Relaxed structures from a DFT study of interstitial H near the interface of amorphous HfO2 on amorphous InGaZnO4

They can include metastable forms and reference structures, such as a clean host or a free molecule. Learned potentials proposed many of the starting structures, and made any amorphous part.

A periodic cell (Ga40HHf80In40O320Zn40, charge -1), relaxed in HSE06:
521
Lattice="11 11 0 -11 11 0 0 0 26.3517" pbc="T T T"
O -3.027 12.052 0.035
O -4.903 8.401 0.092
O 6.083 8.481 0.142
O 7.981 12.097 0.068
In -9.264 9.28 0.279
In 1.733 9.358 0.268
O 4.402 16.715 0.433
O 4.382 5.878 0.489
O -5.791 11.104 0.516
O 5.198 11.174 0.552
Ga 0.856 4.317 0.733
O -7.527 8.265 0.676
O 3.449 8.352 0.718
Ga 0.831 15.329 0.714
O -0.597 5.614 0.894
In -1.383 13.095 0.926
O -0.616 16.595 0.907
In -1.335 2.078 0.953
Zn -5.789 13.038 1.038
O 0.191 7.995 1.139
Zn 5.24 13.1 1.089
O 0.197 18.947 1.132
O -3.318 9.777 1.503
O 7.714 9.828 1.518
Zn 6.96 7.444 1.567
Zn -4.017 7.467 1.586
O -3.802 16.4 1.633
O -3.799 5.405 1.671
In -6.143 9.564 1.83
In 4.877 9.604 1.845
In -1.287 9.548 1.884
O -10.253 10.27 1.881
O 0.755 10.315 1.876
In -9.1 12.007 1.923
In -1.278 20.496 1.882
O 0.75 2.811 1.996
O 1.843 5.365 1.985
Zn -3.725 11.597 2.018
In 1.901 12.058 1.955
O 0.713 13.825 1.981
O 1.849 16.355 1.97
Zn 7.299 11.634 2.058
Ga -1.993 5.502 2.225
O -7.368 13.138 2.245
Ga -2.009 16.501 2.235
In 3.646 17.605 2.188
In 3.619 6.66 2.277
O -2.218 7.439 2.32
O 3.642 13.18 2.263
O -2.24 18.438 2.326
O -4.396 13.397 2.419
O 6.632 13.438 2.432
Ga 0.635 6.763 2.456
Ga 0.656 17.744 2.474
O -1.745 3.673 2.65
O -1.734 11.842 2.658
O 9.273 11.887 2.705
O -1.783 14.66 2.658
O -5.632 7.742 2.773
O 5.378 7.773 2.792
O -7.786 10.419 2.845
Zn -4.826 15.223 2.837
Zn 2.953 3.783 2.907
O 3.217 10.453 2.858
Zn 2.953 14.818 2.918
Zn 6.225 15.244 2.963
O 1.958 7.832 3.128
O 1.99 18.813 3.108
O -5.135 10.833 3.391
O 5.875 10.861 3.406
O 4.505 4.9 3.455
O 4.512 15.92 3.48
O -0.536 5.932 3.643
Ga -9.366 9.6 3.587
Ga 1.629 9.63 3.579
O -0.538 16.922 3.641
Zn -6.754 11.91 3.729
Zn 4.25 11.934 3.744
In 0.108 3.855 3.804
In 0.087 14.84 3.799
O -0.704 9.296 3.936
Zn -2.892 13.456 3.86
Zn 8.178 13.465 3.882
O -0.696 20.274 3.941
O -9.78 11.601 4.105
O 1.214 11.63 4.109
O -3.361 5.989 4.539
In -1.898 7.599 4.516
O -3.344 16.99 4.536
In -1.89 18.591 4.527
O 1.996 4.035 4.588
In -0.82 11.38 4.596
In 10.192 11.358 4.603
O 1.975 15.044 4.587
In -5.22 7.193 4.748
In 5.809 7.212 4.753
O 3.689 6.87 4.914
Ga -4.163 10.382 4.854
Ga 6.85 10.393 4.863
O -3.726 8.649 4.985
O 7.296 8.663 5
O 3.678 17.863 4.961
O -4.242 14.277 5.072
O 6.777 14.294 5.054
O -0.8 2.648 5.195
O -2.841 11.684 5.235
O -0.8 13.637 5.201
O 8.177 11.68 5.256
O -8.953 9.428 5.437
O 2.053 9.45 5.426
O -7.269 12.689 5.405
O 3.732 12.719 5.418
In 3.637 4.873 5.537
In 3.612 15.868 5.559
Ga -3.76 4.833 5.917
Ga -3.761 15.825 5.9
Ga 3.001 8.04 6.112
In -8.994 11.623 6.091
In 2.006 11.633 6.096
Zn -5.593 13.174 6.081
Zn 5.423 13.181 6.079
Ga -8.005 8.034 6.15
O -5.382 5.634 6.319
O 5.625 5.652 6.3
O -5.039 11.091 6.329
O 5.96 11.102 6.328
O -1.098 7.501 6.455
O -0.054 10.742 6.48
O -1.099 18.492 6.47
O -0.048 21.731 6.491
O -6.267 8.502 6.737
O 4.739 8.502 6.711
Zn 0.375 8.791 6.75
Zn 0.371 19.778 6.769
Ga -0.384 3.052 6.947
Ga -0.389 14.05 6.951
Ga -3.299 11.99 7.091
Ga 7.712 11.987 7.104
O 1.808 7.423 7.34
O 0.05 4.767 7.425
O -2.692 4.908 7.416
O 0.04 15.762 7.436
O -2.707 15.905 7.413
O 1.801 18.42 7.379
O 3.286 4.527 7.543
Ga -6.148 10.174 7.485
Ga 4.855 10.17 7.479
O 0.983 1.925 7.584
Ga -1.256 6.098 7.585
O 0.98 12.925 7.593
O 3.267 15.521 7.567
Ga -1.269 17.09 7.598
Zn -5.479 6.987 7.736
Zn 5.534 6.997 7.728
O -7.895 10.723 7.705
O 3.109 10.718 7.702
O -4.565 13.253 7.72
O 6.453 13.263 7.715
O -1.827 2.177 7.768
O -1.841 13.177 7.76
Zn 1.727 5.616 8.068
O -2.588 10.591 8.051
O 8.423 10.585 8.056
Zn 1.71 16.61 8.105
In -0.643 11.37 8.398
In 10.364 11.367 8.405
O -3.857 7.319 8.697
O 7.155 7.318 8.696
O 0.568 9.533 8.807
O 0.565 20.517 8.826
In -3.219 3.468 8.939
In -3.237 14.466 8.937
O 5.72 10.445 9.044
O -5.296 10.45 9.058
Zn 1.982 2.28 9.166
Ga 4.17 4.564 9.248
O 4.467 6.467 9.239
Zn 1.999 13.281 9.163
O -0.804 6.681 9.321
In -3.496 9.229 9.284
In 7.517 9.227 9.292
Ga -8.67 10.018 9.258
Ga 2.336 10.019 9.262
Ga 4.175 15.554 9.258
O 4.462 17.454 9.259
O -0.794 17.66 9.337
Zn -5.561 12.43 9.486
Zn 5.468 12.418 9.484
O -7.119 13.728 9.571
O 3.903 13.718 9.568
Ga -0.153 8.346 10.043
O -7.419 8.925 10.013
O 3.598 8.939 10.026
O -4.941 15.51 10.004
O 6.075 15.508 9.999
O 2.363 5.426 10.078
O 2.35 16.418 10.108
Ga -0.143 19.326 10.064
O -8.906 11.493 10.271
O 2.114 11.498 10.268
O -0.923 11.909 10.335
O 10.085 11.875 10.344
O -3.872 12.978 10.291
O 7.159 12.971 10.287
In -4.728 6.629 10.545
In 6.272 6.631 10.543
Ga 3.112 7.163 10.531
Ga 3.107 18.154 10.546
O -2.039 3.986 10.636
O -1.773 9.034 10.579
O -2.057 14.975 10.631
O -1.767 20.001 10.594
Ga -1.444 5.719 10.782
Ga -1.451 16.701 10.79
O 1.299 2.814 10.92
O 1.32 13.797 10.93
O 1.349 7.933 11.022
O -4.598 8.783 11.077
O 6.415 8.778 11.08
Ga -6.143 9.879 11.105
Ga 4.874 9.872 11.126
O 1.344 18.898 11.068
O -6.076 11.71 11.307
O 4.956 11.703 11.305
In -2.646 11.747 11.363
In 8.369 11.742 11.39
Zn 0.611 11.654 11.536
Ga 1.634 4.468 11.598
O -2.885 6.484 11.601
Zn -10.391 11.578 11.558
In -7.717 12.898 11.612
In 3.318 12.893 11.602
Ga 1.628 15.449 11.636
O -2.893 17.458 11.617
Zn -4.252 14.395 11.702
Zn 6.783 14.395 11.692
O 4.494 6.756 11.846
O -0.043 5.297 11.883
O -6.507 6.757 11.87
O -0.079 16.241 11.918
O 3.373 3.968 12.21
O 3.392 14.958 12.199
In -1.136 3.29 12.521
In -2.462 8.494 12.53
O 0.234 9.962 12.509
In -1.181 14.298 12.543
In -2.441 19.465 12.544
O 0.201 20.902 12.546
O -6.817 9.461 12.79
O 4.237 9.483 12.833
Ga 4.395 5.274 12.889
Ga 1.022 8.361 12.918
O -3.092 10.522 12.906
O 7.913 10.499 12.921
O -3.096 13.219 12.88
O 7.903 13.215 12.893
Ga 4.398 16.261 12.895
Ga 1.002 19.3 12.96
O -0.342 1.498 13.068
O -0.317 12.54 13.101
O 6.142 15.568 13.14
O -4.883 15.552 13.173
O -8.543 12.062 13.315
O 2.513 12.09 13.328
O 1.985 6.754 13.358
O -0.661 7.551 13.357
O 1.965 17.672 13.416
O -0.668 18.488 13.397
Zn -5.498 8.348 13.5
Zn 5.561 8.383 13.547
O 0.947 3.909 13.593
O 0.991 14.909 13.61
Zn -3.329 5.852 13.693
Zn -3.354 16.811 13.716
O -3.805 7.677 13.847
O -1.767 4.693 13.946
O 7.223 7.649 13.867
Zn -0.718 10.716 13.943
Zn 10.249 10.713 13.956
O -1.771 15.675 14.024
Hf 0.182 5.797 14.101
Zn -7.837 10.381 14.104
Zn 3.236 10.437 14.152
Hf 0.169 16.748 14.165
Hf 1.24 2.121 14.546
Hf -3.713 11.941 14.534
Hf 7.268 11.938 14.539
Hf 1.272 13.118 14.532
O 4.215 5.546 14.714
O 1.854 8.933 14.693
O 4.228 16.485 14.731
O 1.815 19.844 14.713
O -5.492 13.183 14.842
O 5.473 13.155 14.801
Hf 2.999 7.251 15.194
Hf 2.987 18.165 15.236
O -6.27 8.199 15.324
O -2.146 10.822 15.264
O 8.821 10.819 15.288
Hf 5.605 15.113 15.309
O 4.767 8.254 15.357
Hf -5.502 15.126 15.381
O -10.474 11.305 15.513
O 0.555 11.327 15.495
O -0.446 2.677 15.616
O 1.618 5.859 15.674
O -4.989 10.787 15.672
O -0.354 13.72 15.697
O 6.014 10.834 15.751
O -2.857 13.277 15.771
O 8.068 13.285 15.796
O 1.622 16.738 15.775
O 2.569 2.59 15.918
O -3.817 5.162 15.897
O -0.838 5.918 15.892
O -7.777 10.744 16.014
O 2.595 13.611 15.963
O -3.889 16.11 15.965
O -0.824 16.914 15.976
Hf -1.833 4.151 16.087
O 3.255 10.873 16.063
Hf -1.833 15.142 16.17
Hf -1.199 12.072 16.515
Hf 9.775 12.059 16.532
Hf -6.477 12.216 16.468
Hf 4.567 12.33 16.53
Hf -9.649 9.755 16.72
Hf 1.387 9.797 16.731
Hf -5.073 8.971 16.76
Hf 5.933 9.013 16.817
O -3.333 8.055 16.878
O 7.655 8.077 16.899
O 4.97 14.549 17.039
O 2.548 7.954 17.1
O -0.096 8.232 17.088
O -6.347 14.592 17.058
O 2.486 18.833 17.128
O -0.119 19.197 17.145
Hf 0.611 6.308 17.374
Hf 0.641 17.328 17.446
O 0.235 4.171 17.494
O 0.093 15.184 17.621
Hf 1.967 14.31 17.749
Hf 2.237 3.393 17.801
O -0.436 10.597 17.759
O 10.534 10.587 17.788
O -2.346 4.637 17.918
Hf -3.911 6.114 17.949
O -5.73 7.338 17.855
O 5.262 7.33 17.881
O -5.073 12.361 17.967
O -2.422 15.631 17.981
Hf -3.989 17.102 17.98
Hf -1.813 8.777 18.087
O 5.91 12.301 18.064
Hf -1.842 19.758 18.145
O -7.553 12.666 18.154
O -1.544 1.951 18.303
O -1.595 12.958 18.274
O 2.2 5.424 18.415
O -8.755 10.137 18.414
O 2.322 10.225 18.408
O 3.519 13.059 18.377
O -5.845 9.831 18.481
O -2.943 10.422 18.451
O 8.052 10.409 18.532
O 5.181 9.764 18.596
O 2.236 16.182 18.609
O 1.109 12.964 18.883
O 1.157 2.19 18.989
Hf 3.596 8.323 18.959
Hf -7.364 8.408 18.969
O -4.892 4.945 19.129
O -2.659 7.165 19.149
Hf -5.8 13.997 19.076
Hf 5.345 14.075 19.111
O -4.902 15.804 19.051
Hf -0.803 3.718 19.214
O -2.751 18.167 19.198
O -0.251 6.036 19.292
Hf -1.044 14.709 19.315
O -0.349 17.019 19.342
H 3.364 3.678 19.373
Hf -1.185 11.376 19.621
O 1.63 7.892 19.66
Hf -4.568 11.203 19.69
Hf 9.792 11.393 19.665
Hf -8.378 11.73 19.742
O 1.727 18.726 19.694
Hf 6.391 11.165 19.767
Hf 2.677 11.724 19.758
O -0.939 9.102 19.927
O -0.918 20.029 19.959
O -4.057 13.256 20.104
O 6.948 13.379 20.182
Hf 1.647 5.93 20.33
O 3.859 6.77 20.321
O -6.381 12.207 20.384
Hf 1.443 16.773 20.409
O -2.16 4.638 20.461
O 4.677 12.215 20.455
O -6.684 7.426 20.607
O -7.877 9.814 20.62
O 3.239 9.762 20.635
O -10.351 11.127 20.636
O -2.299 15.648 20.617
O -1.124 2.179 20.739
O 0.682 11.132 20.689
O -1.117 13.096 20.708
O 0.63 4.137 20.76
O 4.369 14.853 20.773
O 0.531 15.014 20.767
Hf -1.618 6.522 20.864
O -2.771 11.058 20.863
O 8.203 11.116 20.921
Hf -1.709 17.576 20.937
Hf 0.884 20.082 21.013
Hf 0.807 9.108 21.077
O -6.006 14.731 21.105
O -4.917 9.832 21.413
O 2.423 12.992 21.429
O 6.043 9.871 21.495
O -8.559 13.012 21.451
Hf -3.784 14.563 21.582
Hf -3.337 3.514 21.657
O 0.225 7.05 21.712
Hf 4.646 16.698 21.721
O 0.202 18.016 21.741
Hf 0.543 2.34 21.833
O -2.939 7.741 21.82
Hf 0.512 13.188 21.831
Hf 4.545 5.668 21.919
O -3 18.835 21.852
O -4.416 5.224 22.1
O 2.55 16.884 22.066
O 2.446 5.755 22.194
Hf -6.725 9.191 22.249
O -4.45 16.421 22.206
Hf -2.998 9.683 22.313
Hf 4.244 13.359 22.326
Hf 4.218 9.388 22.395
Hf 7.991 9.757 22.393
Hf -6.774 13.22 22.405
O 2.144 8.684 22.634
O -0.831 9.498 22.58
O 2.144 19.659 22.611
O -0.866 20.527 22.597
O -2.011 5.538 22.817
O -6.832 11.152 22.868
O 4.119 11.309 22.941
O 6.269 13.46 22.902
O -1.979 16.757 22.912
O 4.963 7.47 23.003
O -4.784 13.36 22.99
O -2.325 13.979 23.032
O -5.863 7.349 23.082
O -2.163 2.832 23.187
O 4.204 15.282 23.239
O 4.104 4.21 23.359
O 0.657 0.823 23.451
Hf -3.692 6.686 23.508
Hf 1.531 6.972 23.486
O 0.704 11.78 23.47
O 0.414 14.329 23.516
Hf 1.54 17.97 23.488
O 0.488 3.391 23.556
Hf -3.689 17.775 23.568
O -2.396 11.114 23.929
O 8.578 11.1 24.032
O -3.683 8.739 24.059
O 7.238 8.789 24.106
Hf -1.294 15.35 24.212
Hf -1.256 4.381 24.31
Hf -0.523 10.394 24.359
Hf -3.47 12.883 24.442
O -7.713 12.968 24.351
O 3.309 13.175 24.354
Hf -0.515 21.402 24.36
O -6.972 9.214 24.506
Hf 7.451 12.967 24.522
O 0.107 6.02 24.607
O 3.991 9.379 24.604
O -4.808 11.295 24.63
O 6.183 11.345 24.644
O 0.107 16.985 24.605
O 2.981 17.334 24.712
O 2.963 6.431 24.767
O -5.061 5.833 24.856
O 5.866 5.95 24.86
O 0.656 8.639 24.925
Hf -6.816 11.17 24.926
O 0.665 19.599 24.906
Hf 1.254 2.031 24.995
Hf 4.191 11.351 24.997
Hf 1.219 13.06 25.013
O -2.47 6.387 25.202
Hf 3.977 15.333 25.21
Hf 3.973 4.467 25.323
Hf -6.37 7.389 25.32
O -2.542 17.4 25.309
Hf 4.585 7.518 25.377
O -2.785 14.59 25.42
O -2.795 3.653 25.46
Hf -3.667 9.981 25.767
Hf 7.365 10.044 25.795
O 5.524 14.117 25.827
O -0.118 0.772 25.94
O -0.27 3.312 25.943
Hf -0.831 7.274 25.863
O -1.662 9.25 25.865
O -0.162 11.777 25.91
O -0.296 14.321 25.915
Hf -0.837 18.233 25.858
O -1.649 20.233 25.875
O 2.261 3.685 26.042
O -5.541 14.271 25.957
O 2.226 14.699 26.026
Zn -4.182 4.768 26.237
O -8.566 11.291 26.173
O 2.408 11.429 26.179
Zn -4.127 15.798 26.155
